Relaxed point defects in Ba2YBiO6 (R-3)

Each is one defect in a periodic cell, named by the atoms that it adds and removes. Nearby atoms may have rearranged, and its site needn't be the most stable one. Unless it was free, the lattice is the bulk crystal's, which may come from another functional.

One interstitial Bi atom (Ba12Bi7O36Y6, charge +2, atomic moments summing to 1 μB), loosely relaxed in r2SCAN:
61
Lattice="0 3.5164 9.8781 0 10.5491 0 -9.1358 5.2745 0" pbc="T T T"
Y -9.064 5.318 0.008
Y -6.156 10.541 0.039
Y -3.087 5.111 0.073
O -4.834 4.49 1.116
O -4.484 9.371 1.104
Ba -6.103 7.029 1.217
O -1.554 9.565 1.213
O -7.806 9.712 1.185
Ba -3.082 12.181 1.214
O -8.974 6.999 1.333
O -1.72 3.971 1.361
O -2.624 6.942 1.415
O -6.016 12.247 1.381
O -7.708 14.754 1.395
Ba -8.827 12.199 1.521
Bi -0.029 3.451 2.487
Bi -3.032 8.758 2.526
Bi -6.07 14.054 2.471
O -4.41 13.391 3.53
O -0.198 5.206 3.618
O -4.426 7.749 3.637
O -7.491 8.153 3.607
O -3.217 10.534 3.577
Ba -9.069 15.781 3.632
O -6.205 5.22 3.668
Ba -3.06 5.255 3.742
O -1.456 8.168 3.747
Ba -6.107 10.523 3.746
O -1.255 2.394 3.832
O -7.424 13.052 3.781
Y -6.091 7.059 4.906
Y -3.049 12.286 4.86
Y -0.013 6.95 4.962
O -4.961 11.583 5.949
Ba -6.27 14.2 5.977
O -3.003 14.218 6.048
O -7.814 16.854 6.011
O -1.719 6.258 6.093
Ba -0.094 3.448 6.16
O -4.678 5.995 6.227
Ba -3.041 8.795 6.175
O -7.795 11.013 6.226
O -5.815 8.771 6.259
O -9.004 13.931 6.265
O -1.918 11.362 6.589
Bi -9.061 15.761 7.334
Bi -3.052 5.358 7.371
Bi -6.141 10.476 7.379
Ba -3.984 12.826 7.935
O -3.077 7.136 8.449
O -1.504 4.487 8.549
O -6.411 12.26 8.523
O -7.377 15.093 8.475
Ba -6.091 6.952 8.607
Ba -0.012 7.022 8.646
O -4.376 10.061 8.597
O -7.377 9.456 8.702
O -4.484 15.169 8.764
O -9.093 17.404 8.895
O -1.179 9.543 9.088
Bi -1.967 11.495 9.439

O in place of one Ba atom (Ba11Bi6O37Y6, charge -2), loosely relaxed in r2SCAN:
60
Lattice="0 3.5164 9.8781 0 10.5491 0 -9.1358 5.2745 0" pbc="T T T"
Y -3.014 5.257 0.008
Y -0.003 10.569 0.139
O -8.794 7.289 1.038
O -2.881 7.107 1.18
Ba -0.017 7.13 1.248
O -1.806 9.806 1.186
O -7.831 10.045 1.22
Ba -3.091 12.3 1.174
O -5.842 12.383 1.193
O -7.573 14.733 1.197
O -4.679 4.544 1.268
Ba -6.035 6.982 1.256
O -1.646 4.145 1.38
O -4.714 9.468 1.35
Bi -9.038 8.842 2.407
Bi -3.082 8.762 2.505
Bi -6.062 14.04 2.48
O -1.503 11.933 3.29
O -7.402 8.166 3.506
O -4.454 7.574 3.601
O -1.558 7.887 3.627
O -4.422 13.256 3.587
Ba -3.033 5.242 3.715
O -0.142 5.197 3.726
Ba -6.115 10.554 3.714
O -7.393 12.944 3.672
O -6.073 5.112 3.777
O -1.218 2.74 3.914
O -3.499 10.226 3.94
Y -6.163 6.98 4.901
Y -2.987 12.172 4.913
Y -9.127 12.379 4.904
O -5.876 8.852 6.136
Ba -6.083 14.07 6.141
O -1.645 6.312 6.22
Ba -3.053 8.727 6.169
O -7.702 11.232 6.233
O -4.762 11.646 6.222
O -2.842 14.116 6.151
O -4.648 5.984 6.257
Ba -9.12 8.824 6.272
O -8.898 14.054 6.315
O -7.754 16.982 6.328
O -1.726 11.211 6.453
Bi -3.034 5.246 7.395
Bi -6.095 10.533 7.406
Bi -9.128 15.828 7.417
O -1.426 4.557 8.593
Ba -6.112 7.037 8.649
O -7.476 9.448 8.589
O -4.484 9.814 8.568
Ba -9.12 12.297 8.59
O -4.385 14.72 8.605
O -7.476 15.18 8.565
O -3.228 6.931 8.657
O -1.282 9.463 8.715
O -6.313 12.2 8.683
O -0.211 12.238 8.724
Ba -3.03 12.282 8.674
Y -6.091 14.066 9.868

O in place of one Ba atom (Ba11Bi6O37Y6, charge -4), loosely relaxed in r2SCAN:
60
Lattice="0 3.5164 9.8781 0 10.5491 0 -9.1358 5.2745 0" pbc="T T T"
Y -9.108 15.806 0.095
O -8.551 7.132 0.85
O -7.597 14.587 1.137
O -1.76 4.068 1.168
O -4.734 4.502 1.186
O -1.805 9.833 1.177
O -7.777 10.007 1.171
Ba -3.083 12.325 1.191
Ba -6.029 6.984 1.304
Ba -0.002 7.002 1.272
O -2.801 7.052 1.285
O -4.682 9.371 1.272
O -5.812 12.304 1.314
Bi -9.051 8.716 2.429
Bi -3.055 8.78 2.505
Bi -6.078 14.049 2.477
O -1.509 12.192 3.343
O -0.212 5.469 3.54
O -6.141 5.22 3.628
Ba -2.966 5.239 3.646
O -4.366 7.591 3.656
O -1.534 8.104 3.745
Ba -6.176 10.572 3.682
O -4.456 13.376 3.67
O -7.279 8.279 3.779
O -3.551 10.317 3.828
O -7.365 13.027 3.762
O -1.51 2.929 4.176
Y -6.1 6.983 4.928
Y -9.129 12.361 4.906
Y -3.05 12.16 4.951
Ba -3 8.708 6.108
O -7.69 11.111 6.144
Ba -6.098 14.05 6.13
O -4.615 5.82 6.181
O -1.652 6.216 6.156
Ba -9.1 8.765 6.241
O -4.812 11.626 6.205
O -5.684 8.755 6.278
O -7.717 16.917 6.314
O -1.744 11.119 6.401
O -8.884 14.012 6.389
O -2.875 13.96 6.404
Bi -3.028 5.228 7.406
Bi -6.106 10.501 7.399
Bi -9.131 15.817 7.416
O -3.287 7.037 8.478
O -7.471 9.316 8.466
Ba -6.088 7.003 8.629
O -6.378 12.26 8.56
O -0.268 12.267 8.611
O -7.478 15.229 8.612
O -1.443 4.64 8.664
Ba -0.008 7.019 8.708
O -1.29 9.5 8.732
O -4.533 9.969 8.686
Ba -3.03 12.303 8.674
O -4.385 14.822 8.7
Y -3.035 8.783 9.856
Y -6.1 14.042 9.871

O in place of one Ba atom (Ba11Bi6O37Y6, charge -1, atomic moments summing to 0.8 μB), loosely relaxed in r2SCAN:
60
Lattice="0 3.5164 9.8781 0 10.5491 0 -9.1358 5.2745 0" pbc="T T T"
Y -3.013 5.255 0.011
Y -0.002 10.567 0.128
O -8.871 7.301 1.041
Ba -6.032 6.965 1.242
O -2.932 7.127 1.163
Ba -0.024 7.189 1.227
O -1.793 9.83 1.204
O -7.849 10.112 1.198
Ba -3.098 12.28 1.159
O -5.844 12.409 1.159
O -7.577 14.767 1.223
O -4.687 4.567 1.263
O -4.701 9.501 1.337
O -1.699 4.133 1.488
Bi -9.006 8.896 2.368
Bi -3.082 8.775 2.495
Bi -6.051 14.05 2.473
O -7.399 8.159 3.461
O -1.257 11.698 3.47
O -4.367 13.256 3.545
O -4.448 7.636 3.642
O -1.543 7.888 3.592
Ba -3.083 5.288 3.721
Ba -6.095 10.538 3.714
O -7.381 12.917 3.658
O -6.053 5.103 3.799
O -0.189 5.093 3.819
O -1.094 2.413 3.885
O -3.468 10.318 3.864
Y -6.174 6.99 4.9
Y 0.001 7.107 4.902
Y -3.076 12.182 5.011
O -5.93 8.891 6.107
O -2.842 14.146 6.08
O -1.662 6.327 6.212
Ba -3.061 8.724 6.15
O -4.786 11.686 6.241
Ba -6.138 14.102 6.153
O -4.653 6.024 6.283
Ba -9.112 8.845 6.301
O -7.712 11.285 6.278
O -8.977 14.075 6.276
O -7.787 16.991 6.292
O -1.748 11.229 6.464
Bi -3.036 5.248 7.389
Bi -6.102 10.537 7.417
Bi -0.004 10.56 7.408
O -4.469 9.778 8.522
O -7.458 15.149 8.494
O -1.433 4.523 8.562
Ba -6.098 7.038 8.644
O -7.474 9.446 8.597
Ba -9.132 12.303 8.562
O -4.374 14.711 8.591
O -3.178 6.909 8.69
O -1.269 9.464 8.733
O -6.29 12.169 8.732
O -0.184 12.231 8.728
Ba -3.042 12.286 8.696
Y -6.088 14.077 9.848

O in place of one Ba atom (Ba11Bi6O37Y6, charge -3, atomic moments summing to 1 μB), loosely relaxed in r2SCAN:
60
Lattice="0 3.5164 9.8781 0 10.5491 0 -9.1358 5.2745 0" pbc="T T T"
Y -9.118 15.809 0.113
O -8.642 7.175 0.958
O -7.59 14.613 1.149
O -1.71 4.069 1.238
O -4.714 4.482 1.189
O -1.794 9.807 1.175
O -7.792 9.968 1.168
Ba -3.093 12.298 1.192
Ba -6.032 6.968 1.28
O -2.829 7.038 1.283
O -4.681 9.377 1.262
Ba -9.133 12.305 1.258
O -5.833 12.293 1.321
Bi -9.063 8.764 2.419
Bi -3.064 8.77 2.496
Bi -6.071 14.043 2.48
O -1.449 12.217 3.321
O -0.167 5.406 3.534
O -6.11 5.208 3.64
O -4.432 7.642 3.647
Ba -3.007 5.27 3.669
O -1.563 8.027 3.729
O -7.394 8.231 3.713
Ba -6.153 10.552 3.699
O -4.437 13.36 3.655
O -3.509 10.337 3.801
O -7.357 13.011 3.764
O -1.447 2.974 4.134
Y -6.136 6.973 4.918
Y -3.01 12.179 4.932
Y -9.126 12.36 4.904
O -1.651 6.21 6.15
Ba -3.032 8.718 6.107
Ba -6.08 14.047 6.134
O -4.621 5.865 6.184
O -5.767 8.772 6.239
O -7.696 11.132 6.167
O -4.784 11.603 6.182
Ba -9.106 8.772 6.285
O -7.723 16.916 6.321
O -1.733 11.13 6.405
O -8.891 14.003 6.383
O -2.884 13.976 6.374
Bi -3.031 5.233 7.405
Bi -6.094 10.512 7.395
Bi -9.131 15.812 7.417
O -3.254 7.023 8.506
O -7.458 9.394 8.547
Ba -6.089 7.008 8.635
O -6.346 12.259 8.565
O -0.249 12.272 8.626
O -7.491 15.221 8.62
O -1.435 4.624 8.652
O -1.281 9.496 8.747
O -4.509 9.926 8.654
Ba -9.129 12.287 8.668
Ba -3.033 12.302 8.658
O -4.393 14.825 8.689
Y -3.027 8.773 9.864
Y -6.096 14.048 9.868

O in place of one Y atom (Ba12Bi6O37Y5, charge +1), loosely relaxed in r2SCAN:
60
Lattice="0 3.5164 9.8781 0 10.5491 0 -9.1358 5.2745 0" pbc="T T T"
Y -3.047 5.279 0.02
Y -6.106 10.566 0.001
O -1.413 9.885 0.923
Ba -6.344 6.867 1.134
O -2.734 7.163 1.174
O -4.548 9.446 1.199
Ba -2.974 12.352 1.184
O -1.574 4.242 1.262
O -8.992 7.132 1.294
O -7.711 9.844 1.315
Ba -9.089 12.273 1.264
O -5.758 12.333 1.266
O -7.592 14.685 1.251
O -4.641 4.6 1.373
Bi -0.008 3.523 2.493
Bi -3.164 8.663 2.523
Bi -6.071 14.031 2.485
Ba -9.11 15.855 3.427
O -1.414 8.172 3.539
O -3.113 10.495 3.515
O -7.464 12.903 3.617
O -1.417 2.495 3.681
Ba -3.073 5.172 3.717
O -0.263 5.218 3.695
O -4.431 7.666 3.745
O -7.575 8.103 3.721
Ba -6.114 10.523 3.715
O -4.522 13.36 3.733
O -6.392 5.155 3.772
Y -0.002 7.02 4.913
Y -3.01 12.287 4.923
Y -6.17 6.999 4.974
O -7.644 11.255 6.118
Ba -6.043 13.973 6.119
O -8.823 14.148 6.052
O -4.667 5.917 6.178
O -1.683 6.325 6.244
O -5.83 8.828 6.165
Ba -3.112 8.765 6.242
O -4.66 11.51 6.178
O -2.863 14.109 6.183
Ba -0.017 3.598 6.284
O -1.578 11.306 6.346
O -7.818 17.04 6.446
Bi -9.121 15.683 7.322
Bi -3.126 5.271 7.39
Bi -6.098 10.54 7.374
O -7.487 9.588 8.54
O -1.517 4.596 8.608
O -3.295 6.981 8.618
O -1.359 9.516 8.582
O -4.507 9.863 8.622
O -6.276 12.311 8.554
Ba -3.186 12.288 8.596
O -4.46 14.754 8.583
Ba -6.2 7.155 8.736
O -7.631 15.299 8.726
Ba -9.113 12.056 8.769
O -0.369 12.601 9.012
O -0.573 13.684 9.774

O in place of one Y atom (Ba12Bi6O37Y5, charge -1), loosely relaxed in r2SCAN:
60
Lattice="0 3.5164 9.8781 0 10.5491 0 -9.1358 5.2745 0" pbc="T T T"
Y -6.125 10.546 0.011
O -7.95 5.364 0.224
O -7.587 14.612 0.797
Ba -0.084 7.168 1.095
O -4.651 9.465 1.244
Ba -2.771 12.205 1.154
O -5.773 12.404 1.238
O -1.651 4.22 1.288
O -4.756 4.69 1.277
Ba -6.142 7.127 1.292
O -2.83 7.058 1.307
O -8.95 7.243 1.341
O -1.658 9.739 1.349
O -7.766 9.982 1.348
Bi -6.027 14.101 2.442
Bi -0.025 3.604 2.526
Bi -3.069 8.797 2.5
O -6.486 5.309 3.517
O -7.559 13.092 3.493
O -3.368 10.559 3.64
Ba -0.096 10.59 3.552
O -1.408 2.516 3.718
Ba -3.017 5.314 3.694
O -0.292 5.304 3.676
O -4.481 7.781 3.679
O -7.532 8.269 3.75
Ba -6.111 10.592 3.654
O -1.545 8.155 3.825
O -4.563 13.524 3.781
Y -6.16 7.05 4.921
Y -3.056 12.311 4.944
Y -0.017 7.031 4.951
O -4.641 5.904 6.11
O -1.602 11.09 6.073
O -4.853 11.642 6.119
O -1.709 6.349 6.179
Ba -3.047 8.759 6.179
O -8.827 14.057 6.189
Ba -6.099 14.11 6.18
O -2.826 14.073 6.226
O -7.745 16.787 6.173
O -7.763 11.084 6.337
O -5.89 8.766 6.362
Ba -0.041 3.419 6.45
Bi -3.066 5.268 7.381
Bi -0.031 10.466 7.366
Bi -6.039 10.569 7.426
Ba -6.066 6.833 8.54
O -0.291 12.118 8.528
O -4.532 14.773 8.524
O -1.568 4.603 8.614
O -3.349 7.002 8.582
O -1.385 9.355 8.559
O -4.42 10.035 8.595
O -7.556 15.09 8.592
O -7.442 9.092 8.72
O -6.463 12.149 8.73
Ba -0.078 6.898 8.754
Ba -2.86 12.469 8.782
Y -3.068 8.8 9.87

O in place of one Y atom (Ba12Bi6O37Y5, charge -3), loosely relaxed in r2SCAN:
60
Lattice="0 3.5164 9.8781 0 10.5491 0 -9.1358 5.2745 0" pbc="T T T"
Y -6.091 10.595 0.014
O -7.893 4.937 0.876
Ba -6.243 7.026 1.111
Ba -0.242 6.955 1.084
Ba -2.815 12.244 1.086
O -4.891 4.6 1.166
O -9.009 7.285 1.193
O -1.82 9.765 1.219
O -1.7 4.277 1.311
O -2.946 7.025 1.274
O -4.765 9.382 1.295
O -7.814 9.979 1.276
O -5.603 12.265 1.411
O -7.751 14.16 1.407
Bi -0.033 3.583 2.475
Bi -3.118 8.779 2.458
Bi -5.953 13.986 2.568
Ba -0.022 10.563 3.174
O -1.362 2.419 3.631
O -6.411 5.246 3.575
O -1.454 8.12 3.619
O -7.531 8.157 3.625
O -0.276 5.266 3.673
Ba -3.014 5.358 3.717
O -4.408 7.74 3.739
Ba -6.101 10.491 3.694
O -3.325 10.502 3.687
O -7.262 12.934 3.848
O -4.347 13.606 3.777
Y -6.162 7.02 4.925
Y -9.122 12.345 4.915
Y -2.98 12.312 4.936
O -4.646 5.838 6.051
O -1.74 6.404 6.14
O -5.835 8.856 6.148
O -4.795 11.669 6.07
Ba -3.074 8.799 6.156
O -1.675 11.141 6.239
O -7.742 11.192 6.172
O -8.867 14.096 6.214
Ba -6.107 14.092 6.217
O -2.742 14.097 6.224
O -7.766 16.905 6.242
Ba -0.007 3.541 6.514
Bi -6.064 10.618 7.346
Bi -3.106 5.31 7.366
Bi -0.024 10.513 7.388
O -3.486 7.032 8.531
O -7.41 9.67 8.535
O -4.407 10.031 8.517
O -6.327 12.364 8.538
O -1.553 4.723 8.576
O -1.37 9.38 8.615
O -0.241 12.159 8.593
O -4.434 14.744 8.577
O -7.546 15.182 8.638
Ba -9.09 12.145 8.686
Ba -2.904 12.44 8.709
Ba -6.464 7.195 8.794
Y -3.148 8.773 9.822

O in place of one Y atom (Ba12Bi6O37Y5, charge -2, atomic moments summing to 0.9 μB), loosely relaxed in r2SCAN:
60
Lattice="0 3.5164 9.8781 0 10.5491 0 -9.1358 5.2745 0" pbc="T T T"
Y -6.103 10.58 0.007
O -8.022 5.058 0.763
O -4.938 4.629 1.11
Ba -0.203 6.968 1.114
Ba -6.21 7.087 1.14
Ba -2.795 12.196 1.117
O -7.829 9.928 1.235
O -1.705 4.225 1.316
O -2.916 7.021 1.295
O -9.012 7.214 1.268
O -4.725 9.439 1.301
O -1.749 9.739 1.279
O -5.739 12.348 1.326
O -7.813 14.351 1.269
Bi -0.031 3.567 2.491
Bi -3.097 8.779 2.478
Bi -5.975 14.039 2.524
O -6.453 5.286 3.508
Ba -0.097 10.573 3.513
O -0.264 5.286 3.638
O -7.506 8.206 3.637
O -1.356 2.461 3.706
Ba -2.997 5.343 3.724
O -4.408 7.738 3.729
O -1.473 8.129 3.691
Ba -6.102 10.533 3.697
O -3.316 10.525 3.674
O -7.386 13.017 3.701
O -4.4 13.58 3.746
Y -6.153 7.033 4.907
Y -9.128 12.315 4.934
Y -3.013 12.317 4.956
O -4.682 5.851 6.11
O -1.743 6.36 6.129
O -4.814 11.645 6.067
O -5.822 8.817 6.19
Ba -3.057 8.788 6.16
O -1.637 11.116 6.172
O -7.714 11.186 6.191
O -8.871 14.094 6.186
Ba -6.113 14.065 6.229
O -2.786 14.086 6.241
O -7.788 16.864 6.166
Ba -9.134 8.793 6.532
Bi -3.095 5.296 7.381
Bi -0.018 10.499 7.387
Bi -6.05 10.585 7.371
O -3.443 7.043 8.522
O -4.369 10.04 8.518
O -1.554 4.687 8.593
Ba -6.254 7.078 8.612
O -1.337 9.369 8.632
O -7.366 9.57 8.573
O -0.227 12.153 8.572
O -6.327 12.323 8.567
O -4.45 14.767 8.595
O -7.504 15.176 8.58
Ba -9.103 12.114 8.726
Ba -2.878 12.453 8.741
Y -3.121 8.778 9.836

O in place of one Bi atom (Ba12Bi5O37Y6, charge +1, atomic moments summing to 1.8 μB), loosely relaxed in r2SCAN:
60
Lattice="0 3.5164 9.8781 0 10.5491 0 -9.1358 5.2745 0" pbc="T T T"
Y -3.128 5.235 0.001
Y -9.101 5.328 0.032
Y -6.057 10.555 0.028
Ba -9.1 12.327 1.021
O -1.526 4.208 1.164
Ba -6.081 7.052 1.236
O -2.753 7.094 1.178
O -4.605 9.443 1.246
Ba -3.038 12.304 1.215
O -7.657 14.706 1.244
O -4.681 4.579 1.324
O -8.863 7.093 1.284
O -1.64 9.84 1.263
O -7.735 9.857 1.307
O -5.85 12.341 1.354
Bi -3.021 8.782 2.45
Bi -9.133 8.801 2.474
Bi -6.105 14.075 2.504
O -4.407 7.7 3.63
O -1.389 2.445 3.658
O -0.247 5.226 3.685
O -6.355 5.255 3.659
Ba -3.044 5.271 3.7
O -7.577 8.134 3.725
O -1.472 8.138 3.704
O -3.274 10.49 3.687
Ba 0.001 10.543 3.715
Ba -6.109 10.566 3.72
O -4.49 13.448 3.718
O -7.48 13.116 3.793
Y -6.091 7.03 4.928
Y -0.048 6.971 4.893
Y -3.113 12.335 4.91
O -4.576 5.902 6.143
Ba -3.181 8.647 6.102
O -1.67 6.304 6.204
O -5.906 8.894 6.154
O -7.7 11.327 6.245
O -4.698 11.631 6.236
Ba -9.066 8.697 6.251
O -0.115 8.978 6.335
O -1.548 10.858 6.263
O -2.705 14.023 6.272
Ba -6.246 14.189 6.283
O -7.629 16.87 6.328
O -0.641 10.095 7.124
Bi -3.021 5.242 7.411
Bi -6.093 10.586 7.41
O -1.439 9.514 8.227
Ba -6.184 6.994 8.608
O -3.294 6.984 8.592
O -7.463 9.528 8.602
O -4.508 9.894 8.618
O -6.326 12.272 8.649
Ba -3.027 12.295 8.633
O -0.209 12.322 8.615
O -4.393 14.758 8.618
O -1.441 4.652 8.671
Ba -9.104 12.303 8.651
O -7.495 15.171 8.657

O in place of one Bi atom (Ba12Bi5O37Y6, charge +3), loosely relaxed in r2SCAN:
60
Lattice="0 3.5164 9.8781 0 10.5491 0 -9.1358 5.2745 0" pbc="T T T"
Y -3.131 5.235 0.001
Y -9.089 5.327 0.026
Y -6.04 10.534 0.051
Ba -9.087 12.33 0.994
O -1.519 4.227 1.154
Ba -6.07 7.028 1.231
O -2.752 7.09 1.191
O -4.569 9.414 1.221
Ba -3.04 12.318 1.215
O -7.626 14.72 1.232
O -4.658 4.552 1.345
O -8.871 7.096 1.288
O -7.727 9.82 1.298
O -1.617 9.806 1.264
O -5.857 12.327 1.367
Bi -0.012 3.541 2.476
Bi -3.009 8.776 2.457
Bi -6.102 14.073 2.509
O -4.414 7.699 3.612
O -1.407 2.474 3.653
O -0.236 5.232 3.686
O -6.344 5.25 3.667
Ba -3.042 5.251 3.702
O -7.586 8.123 3.697
O -1.503 8.14 3.741
O -3.268 10.497 3.66
Ba -6.139 10.589 3.73
O -4.516 13.415 3.733
Ba -9.132 15.831 3.729
O -7.504 13.139 3.78
Y -6.084 7.04 4.901
Y -0.051 6.98 4.9
Y -3.098 12.327 4.909
Ba -3.177 8.666 6.118
O -5.936 8.898 6.146
O -4.591 5.933 6.157
O -1.675 6.292 6.208
O -7.679 11.359 6.245
O -4.687 11.568 6.208
Ba -9.071 8.697 6.255
O -0.078 9.002 6.347
O -1.52 10.872 6.257
O -2.742 14.024 6.281
Ba -6.252 14.19 6.298
O -7.622 16.949 6.3
O -0.627 10.104 7.132
Bi -3.036 5.245 7.406
Bi -6.091 10.583 7.41
O -1.447 9.517 8.217
Ba -6.237 6.959 8.593
O -3.289 6.969 8.605
O -7.476 9.55 8.585
O -4.531 9.88 8.63
O -6.301 12.282 8.626
Ba -2.989 12.281 8.624
O -0.193 12.344 8.623
O -4.421 14.784 8.608
O -1.467 4.635 8.676
Ba -9.108 12.327 8.651
O -7.502 15.109 8.725

O in place of one Bi atom (Ba12Bi5O37Y6, charge -1, atomic moments summing to 1.9 μB), loosely relaxed in r2SCAN:
60
Lattice="0 3.5164 9.8781 0 10.5491 0 -9.1358 5.2745 0" pbc="T T T"
Y -3.083 5.262 0.014
Y -6.072 10.5 0.023
Y -9.114 5.339 0.067
O -1.601 4.124 1.195
Ba -6.077 7.052 1.225
O -2.725 7.096 1.206
O -8.814 7.166 1.175
O -4.604 9.465 1.185
O -1.666 9.863 1.242
Ba -3.071 12.297 1.235
O -5.887 12.395 1.166
O -7.653 14.713 1.191
O -4.712 4.654 1.27
O -7.719 9.883 1.346
Ba -9.12 12.352 1.314
Bi -3.012 8.804 2.437
Bi -6.114 14.088 2.44
Bi -0.011 3.518 2.457
O -4.427 7.723 3.53
O -1.387 2.437 3.619
O -0.332 5.252 3.589
O -3.338 10.509 3.627
O -7.467 12.975 3.635
O -4.505 13.441 3.589
O -6.359 5.232 3.664
Ba -3.066 5.283 3.709
O -1.467 8.143 3.712
O -7.579 8.171 3.716
Ba -6.088 10.55 3.729
Ba -0.008 10.562 4.218
Y -6.05 7.074 4.924
Y -9.132 12.216 4.937
Y -3.093 12.324 4.93
O -4.552 5.926 6.068
O -4.868 11.739 6.131
Ba -0.005 3.283 6.243
O -1.645 6.326 6.249
O -5.694 8.884 6.171
Ba -2.894 8.866 6.176
O -7.72 11.043 6.161
O -1.791 11.262 6.197
O -8.88 13.938 6.187
O -2.798 14.134 6.202
Ba -6.202 14.183 6.155
O -7.561 16.936 6.243
Bi -3.065 5.295 7.39
Bi -6.067 10.563 7.38
O -9.1 15.303 8.037
Ba -6.274 6.97 8.529
Ba -2.871 12.3 8.505
O -4.578 14.858 8.509
O -3.3 7.05 8.555
O -7.399 9.501 8.627
O -4.387 10.005 8.571
Ba -9.121 12.224 8.57
O -6.399 12.278 8.592
O -0.151 12.419 8.622
O -1.545 4.62 8.701
O -7.892 15.015 8.729
O -1.064 9.473 8.752

O in place of one Bi atom (Ba12Bi5O37Y6, charge -3), loosely relaxed in r2SCAN:
60
Lattice="0 3.5164 9.8781 0 10.5491 0 -9.1358 5.2745 0" pbc="T T T"
Y -9.12 5.348 0.046
Y -6.056 10.529 0.029
Ba -9.088 12.354 0.864
O -1.55 4.174 1.124
Ba -6.102 7.046 1.218
O -2.694 7.089 1.222
Ba -2.993 12.336 1.225
O -7.599 14.686 1.176
O -8.803 7.14 1.279
O -4.587 9.39 1.281
O -1.677 9.945 1.338
O -5.687 12.36 1.27
O -4.657 4.655 1.378
O -7.704 9.898 1.375
Bi -9.13 8.784 2.467
Bi -2.984 8.785 2.482
Bi -6.077 14.048 2.454
O -4.356 7.669 3.615
O -7.435 12.89 3.551
O -1.372 2.369 3.677
O -0.38 5.138 3.659
O -6.372 5.188 3.662
Ba -3.04 5.271 3.711
O -7.486 8.19 3.663
Ba -6.081 10.522 3.705
O -4.446 13.454 3.668
O -1.466 8.156 3.764
O -3.318 10.472 3.756
Ba -9.08 15.742 4.133
Y -6.079 7.034 4.906
Y -9.098 12.194 4.877
Y -3.127 12.334 4.952
O -4.569 5.892 6.12
Ba -3.075 8.688 6.124
O -7.706 10.973 6.124
O -8.704 13.821 6.088
O -7.653 16.929 6.092
O -1.684 6.347 6.209
O -5.732 8.833 6.197
O -4.836 11.696 6.169
Ba -9.11 8.543 6.337
O -2.718 14.079 6.26
Ba -6.271 14.218 6.327
O -1.85 11.194 6.446
O -1.042 10.154 7.144
Bi -3.027 5.287 7.419
Bi -6.094 10.542 7.399
O -1.613 9.761 8.447
Ba -6.452 6.838 8.466
Ba -9.079 12.596 8.464
O -3.379 7.053 8.552
O -7.424 9.463 8.606
O -6.406 12.242 8.613
O -4.365 14.758 8.626
O -1.462 4.801 8.727
O -4.521 10.015 8.686
Ba -2.92 12.348 8.707
O -0.284 12.479 8.715
O -7.492 15.035 8.778
Y -3.142 8.784 9.862

O in place of one Bi atom (Ba12Bi5O37Y6, charge -2, atomic moments summing to 0.9 μB), loosely relaxed in r2SCAN:
60
Lattice="0 3.5164 9.8781 0 10.5491 0 -9.1358 5.2745 0" pbc="T T T"
Y -3.085 5.27 0.012
Y -6.074 10.499 0.022
Y -9.126 5.334 0.08
O -8.796 7.22 1.14
O -5.871 12.414 1.139
O -1.615 4.123 1.183
Ba -6.085 7.054 1.217
O -2.704 7.116 1.189
O -4.61 9.456 1.174
Ba -3.062 12.31 1.236
O -7.63 14.743 1.207
O -4.703 4.673 1.277
O -1.689 9.918 1.286
Ba -9.105 12.388 1.294
O -7.709 9.914 1.353
Bi -3.017 8.81 2.439
Bi -6.104 14.09 2.438
Bi -0.011 3.52 2.451
O -4.422 7.703 3.505
O -1.387 2.421 3.614
O -0.349 5.25 3.555
O -3.389 10.501 3.636
O -7.448 12.951 3.612
O -4.483 13.438 3.561
O -6.337 5.217 3.675
Ba -3.06 5.278 3.714
O -1.478 8.144 3.718
O -7.562 8.168 3.698
Ba -6.113 10.534 3.726
Ba -9.131 15.804 4.324
Y -6.048 7.071 4.919
Y -9.121 12.212 4.938
Y -3.096 12.316 4.927
O -4.541 5.918 6.051
O -7.721 10.967 6.136
O -4.895 11.75 6.11
O -1.658 6.31 6.233
O -5.653 8.878 6.169
Ba -2.873 8.851 6.184
O -1.809 11.245 6.189
O -8.841 13.867 6.195
O -2.792 14.116 6.215
Ba -6.236 14.193 6.173
O -7.537 16.915 6.219
Ba -9.134 8.477 6.314
Bi -3.072 5.292 7.386
Bi -6.063 10.558 7.372
O -9.115 15.41 8.087
Ba -6.336 6.952 8.517
Ba -0.006 6.984 8.528
O -3.299 7.063 8.539
Ba -2.816 12.283 8.513
O -4.587 14.867 8.505
O -7.395 9.487 8.611
O -4.388 10.022 8.572
O -6.426 12.28 8.578
O -1.552 4.627 8.695
O -0.165 12.416 8.723
O -7.898 15.034 8.741
O -1.083 9.511 8.752

Ba in place of one O atom (Ba13Bi6O35Y6, charge +2), loosely relaxed in r2SCAN:
60
Lattice="0 3.5164 9.8781 0 10.5491 0 -9.1358 5.2745 0" pbc="T T T"
Y -3.015 5.264 0.007
Ba -3.825 12.677 0.909
O -1.619 9.35 0.964
O -4.915 4.537 1.06
O -6.352 12.606 1.117
O -1.843 3.854 1.235
Ba -5.923 7.033 1.19
O -4.58 9.527 1.23
Ba -0.002 7.078 1.296
O -7.645 10.126 1.322
O -3.056 6.89 1.482
O -7.927 15.233 1.552
Ba -1.217 11.674 1.91
Bi -3.019 8.749 2.446
Bi -8.916 8.909 2.468
Bi -6.223 14.215 2.465
O -3.019 10.666 3.394
O -0.292 5.306 3.549
O -4.551 13.371 3.55
Ba -3.044 5.204 3.691
O -6.127 5.346 3.653
O -1.447 8.138 3.72
Ba -5.95 10.631 3.689
O -4.379 8.015 3.821
O -7.498 13.193 3.771
O -7.367 8.386 3.881
O -1.195 2.424 3.98
Ba -8.901 15.544 4.191
Y -9.118 12.209 4.941
Y -2.995 12.295 4.938
Y -6.008 7.092 4.951
Ba -9.057 8.744 6.029
O -4.497 5.895 6.111
O -7.611 11.135 6.133
O -4.689 11.507 6.122
Ba -3.049 8.711 6.18
Ba -5.997 14.047 6.188
O -7.682 16.701 6.166
O -1.527 6.18 6.286
O -1.619 11.042 6.251
O -8.955 13.948 6.312
O -2.789 14.006 6.35
O -5.85 8.724 6.424
Bi -2.993 5.251 7.419
Bi -6.048 10.552 7.404
Bi -9.123 15.717 7.424
Ba -6.097 6.994 8.449
O -0.051 12.269 8.369
O -3.317 7.06 8.476
O -6.29 12.304 8.548
O -7.5 15.108 8.521
Ba -9.13 12.32 8.558
Ba -3.071 12.295 8.601
O -4.49 14.877 8.564
O -7.459 9.685 8.742
O -4.466 9.988 8.662
O -1.279 9.563 8.807
O -1.509 4.701 8.926
Y -9.05 19.124 9.576
Y -6.125 14.046 9.82
